Relaxed structures from a DFT study of an adlayer of N(CH3)3 on Al-terminated Al3Ti(110)

They can include metastable forms and reference structures, such as a clean host or a free molecule. Learned potentials proposed many of the starting structures, and made any amorphous part.

A slab (Al66C15H45N5Ti18), relaxed in rev-vdW-DF2 with the first 48 atoms held:
149
Lattice="10.842 0 0 -2.7105 12.9145 0 0 0 25" pbc="T T F"
Al 1.355 2.152 6
Al 4.066 2.152 6
Al 6.776 2.152 6
Al 9.487 2.152 6
Al -1.355 6.457 6
Al 1.355 6.457 6
Al 4.066 6.457 6
Al 6.776 6.457 6
Al -1.355 10.762 6
Al 1.355 10.762 6
Al 4.066 10.762 6
Al 6.776 10.762 6
Al 0 0 7.355
Ti 2.711 0 7.355
Al 5.421 0 7.355
Ti 8.132 0 7.355
Ti 0 4.305 7.355
Al 2.71 4.305 7.355
Ti 5.421 4.305 7.355
Al 8.132 4.305 7.355
Al 0 8.61 7.355
Ti 2.711 8.61 7.355
Al 5.421 8.61 7.355
Ti 8.131 8.61 7.355
Al 1.355 2.152 8.71
Al 4.066 2.152 8.71
Al 6.776 2.152 8.71
Al 9.487 2.152 8.71
Al -1.355 6.457 8.71
Al 1.355 6.457 8.71
Al 4.066 6.457 8.71
Al 6.776 6.457 8.71
Al -1.355 10.762 8.71
Al 1.355 10.762 8.71
Al 4.066 10.762 8.71
Al 6.776 10.762 8.71
Ti 0 0 10.066
Al 2.711 0 10.066
Ti 5.421 0 10.066
Al 8.132 0 10.066
Al 0 4.305 10.066
Ti 2.71 4.305 10.066
Al 5.421 4.305 10.066
Ti 8.132 4.305 10.066
Ti 0 8.61 10.066
Al 2.711 8.61 10.066
Ti 5.421 8.61 10.066
Al 8.131 8.61 10.066
Al -1.355 10.762 11.347
Al 6.776 2.15 11.446
Al 9.487 2.147 11.368
Al 1.355 2.151 11.414
Al 4.065 2.16 11.391
Al 6.777 6.449 11.392
Al -1.355 6.458 11.409
Al 1.354 6.463 11.37
Al 4.066 6.459 11.445
Al 1.359 10.765 11.435
Al 4.066 10.762 11.38
Al 6.773 10.759 11.433
Ti 2.708 0.004 12.757
Ti -0.001 4.305 12.764
Ti 5.42 4.304 12.784
Ti 2.703 8.614 12.793
Ti 8.134 8.605 12.757
Ti 5.429 12.91 12.792
Al 2.712 4.336 12.95
Al 8.128 4.271 12.948
Al 5.423 0.02 13.015
Al 0.004 8.634 12.97
Al 5.418 8.591 13.014
Al 8.129 12.89 12.969
Al -1.354 10.761 13.919
Al 9.528 2.132 13.965
Al 4.075 2.184 14.006
Al 6.767 6.428 14.006
Al 9.469 6.45 14.046
Al 1.315 6.475 13.969
Al 4.065 10.763 13.975
Al 1.371 2.161 14.058
Al 6.811 2.173 14.231
Al 4.032 6.43 14.222
Al 6.783 10.72 14.192
Al 1.349 10.805 14.197
H 8.803 3.717 16.231
H 3.542 4.099 16.23
H 7.232 4.522 16.178
H 8.602 9.078 16.19
H -0.472 12.465 16.168
H 3.785 0.357 16.328
H 1.991 4.946 16.321
H 7.054 8.271 16.344
N 7.146 2.44 16.525
N 6.952 10.37 16.484
N 1.173 11.176 16.497
H 8.992 1.434 16.574
N 3.691 6.182 16.552
H 1.874 7.238 16.573
H 5.044 9.517 16.602
H -0.565 10.005 16.588
H -2.148 11.536 16.574
H 3.083 12.027 16.607
C 7.809 3.748 16.703
C 7.652 9.102 16.74
C 0.471 12.447 16.73
H 5.19 3.163 16.791
C 3 4.897 16.758
H 5.623 5.403 16.842
H 3.323 8.236 16.813
H 7.19 12.437 16.819
H 7.57 0.405 16.852
H 0.94 9.114 16.866
H 5.116 11.265 16.938
H 3.006 10.286 16.977
C 7.707 11.497 17.048
C 8.011 1.386 17.07
H 5.47 7.149 17.138
C 2.857 7.274 17.066
C 0.417 10.056 17.073
C 5.625 10.309 17.097
C 2.498 11.246 17.114
H 5.405 1.439 17.169
C 5.866 2.432 17.247
H -0.86 6.079 17.275
C 4.975 6.178 17.264
H -0.052 3.908 17.821
H 7.921 4.001 17.775
H 2.925 4.662 17.838
H 7.825 8.968 17.827
H 0.284 12.6 17.812
H 7.826 11.386 18.145
H 8.143 1.51 18.163
H 2.726 7.192 18.164
H 5.694 10.101 18.184
H 0.285 10.183 18.166
H 2.426 11.475 18.197
H 6.018 2.679 18.317
H 4.825 5.986 18.346
C -0.901 6.336 18.347
H 9.114 7.045 18.499
H 0.051 6.854 18.614
C -0.104 4.137 18.896
N 9.717 5.141 19.145
H 0.908 4.471 19.226
H -0.349 3.211 19.439
C 9.615 5.457 20.557
H 8.8 6.177 20.722
H -0.288 5.901 20.966
H 9.393 4.544 21.131

A slab (Al66C15H45N5Ti18), relaxed in rev-vdW-DF2 with the first 48 atoms held:
149
Lattice="10.842 0 0 -2.7105 12.9145 0 0 0 25" pbc="T T F"
Al 1.355 2.152 6
Al 4.066 2.152 6
Al 6.776 2.152 6
Al 9.487 2.152 6
Al -1.355 6.457 6
Al 1.355 6.457 6
Al 4.066 6.457 6
Al 6.776 6.457 6
Al -1.355 10.762 6
Al 1.355 10.762 6
Al 4.066 10.762 6
Al 6.776 10.762 6
Al 0 0 7.355
Ti 2.711 0 7.355
Al 5.421 0 7.355
Ti 8.132 0 7.355
Ti 0 4.305 7.355
Al 2.71 4.305 7.355
Ti 5.421 4.305 7.355
Al 8.132 4.305 7.355
Al 0 8.61 7.355
Ti 2.711 8.61 7.355
Al 5.421 8.61 7.355
Ti 8.131 8.61 7.355
Al 1.355 2.152 8.71
Al 4.066 2.152 8.71
Al 6.776 2.152 8.71
Al 9.487 2.152 8.71
Al -1.355 6.457 8.71
Al 1.355 6.457 8.71
Al 4.066 6.457 8.71
Al 6.776 6.457 8.71
Al -1.355 10.762 8.71
Al 1.355 10.762 8.71
Al 4.066 10.762 8.71
Al 6.776 10.762 8.71
Ti 0 0 10.066
Al 2.711 0 10.066
Ti 5.421 0 10.066
Al 8.132 0 10.066
Al 0 4.305 10.066
Ti 2.71 4.305 10.066
Al 5.421 4.305 10.066
Ti 8.132 4.305 10.066
Ti 0 8.61 10.066
Al 2.711 8.61 10.066
Ti 5.421 8.61 10.066
Al 8.131 8.61 10.066
Al 9.491 2.147 11.376
Al 1.356 2.153 11.417
Al 4.064 2.159 11.382
Al 6.777 2.152 11.436
Al 1.351 6.459 11.358
Al 4.066 6.458 11.44
Al 6.775 6.452 11.397
Al 9.482 6.456 11.41
Al -1.351 10.761 11.365
Al 1.36 10.764 11.41
Al 4.067 10.766 11.399
Al 6.776 10.761 11.439
Ti 2.719 0.005 12.768
Ti -0.005 4.302 12.767
Ti 5.414 4.305 12.788
Ti 2.704 8.606 12.774
Ti 8.136 8.615 12.772
Ti 5.433 12.91 12.783
Al -0.001 8.616 12.928
Al 5.434 0.037 12.969
Al 2.709 4.341 12.963
Al 8.119 4.267 12.998
Al 5.42 8.611 13.036
Al 8.137 12.879 12.974
Al 9.515 2.135 13.982
Al 4.054 2.179 13.993
Al 6.768 6.433 14.016
Al 1.305 6.471 13.951
Al 9.464 6.463 14.049
Al -1.31 10.755 13.967
Al 4.068 10.787 14.019
Al 1.361 2.151 14.066
Al 1.375 10.766 14.054
Al 6.794 2.126 14.214
Al 4.028 6.465 14.224
Al 6.803 10.757 14.217
H 2.092 5.096 16.334
H 6.027 0.057 16.391
N 6.786 2.028 16.45
H 3.676 4.313 16.408
H 7.15 8.529 16.402
H 8.715 9.341 16.38
H 8.421 0.72 16.504
H 4.787 1.325 16.532
H 5.471 3.652 16.486
N 3.723 6.433 16.458
H 1.848 7.421 16.468
H 3.253 8.497 16.538
N 7.048 10.638 16.483
H -1.947 11.669 16.517
H 7.467 12.716 16.569
H 7.197 4.075 16.706
H 8.834 2.44 16.769
C 3.084 5.147 16.806
H -0.287 5.161 16.836
H 5.723 5.815 16.767
C 7.714 9.368 16.831
H 5.115 9.848 16.799
C 5.79 1.021 16.866
C 2.852 7.541 16.903
H 5.216 11.618 16.881
C 7.883 11.77 16.936
C 8.102 1.65 16.988
C 6.411 3.353 16.965
H 5.427 7.555 16.965
H 0.433 9.531 17.019
C 5.733 10.688 17.146
C 5.016 6.557 17.154
H 8.593 6.447 17.264
H 2.305 10.939 17.314
H 0.144 3.795 17.896
C -0.288 4.809 17.88
H 2.978 5.052 17.904
H 7.791 9.26 17.931
H 5.793 0.916 17.967
H 2.773 7.564 18.004
H 7.948 11.787 18.041
H 8.045 1.511 18.086
H 6.29 3.327 18.066
C 0.237 9.534 18.104
H 4.883 6.422 18.245
H 5.848 10.627 18.247
C 8.577 6.093 18.308
H -0.521 10.326 18.312
N 9.193 4.78 18.389
H -0.196 8.563 18.385
C 2.115 10.985 18.399
H 0.373 5.479 18.482
H 7.531 6.039 18.647
H 1.487 11.888 18.596
N 1.473 9.759 18.836
H 9.102 6.848 18.942
H 3.076 11.115 18.922
C 9.139 4.251 19.739
H 9.568 3.238 19.761
H 8.094 4.194 20.079
C 1.243 9.756 20.269
H 9.704 4.879 20.468
H 0.798 8.797 20.575
H 0.554 10.573 20.592
H 2.196 9.884 20.803
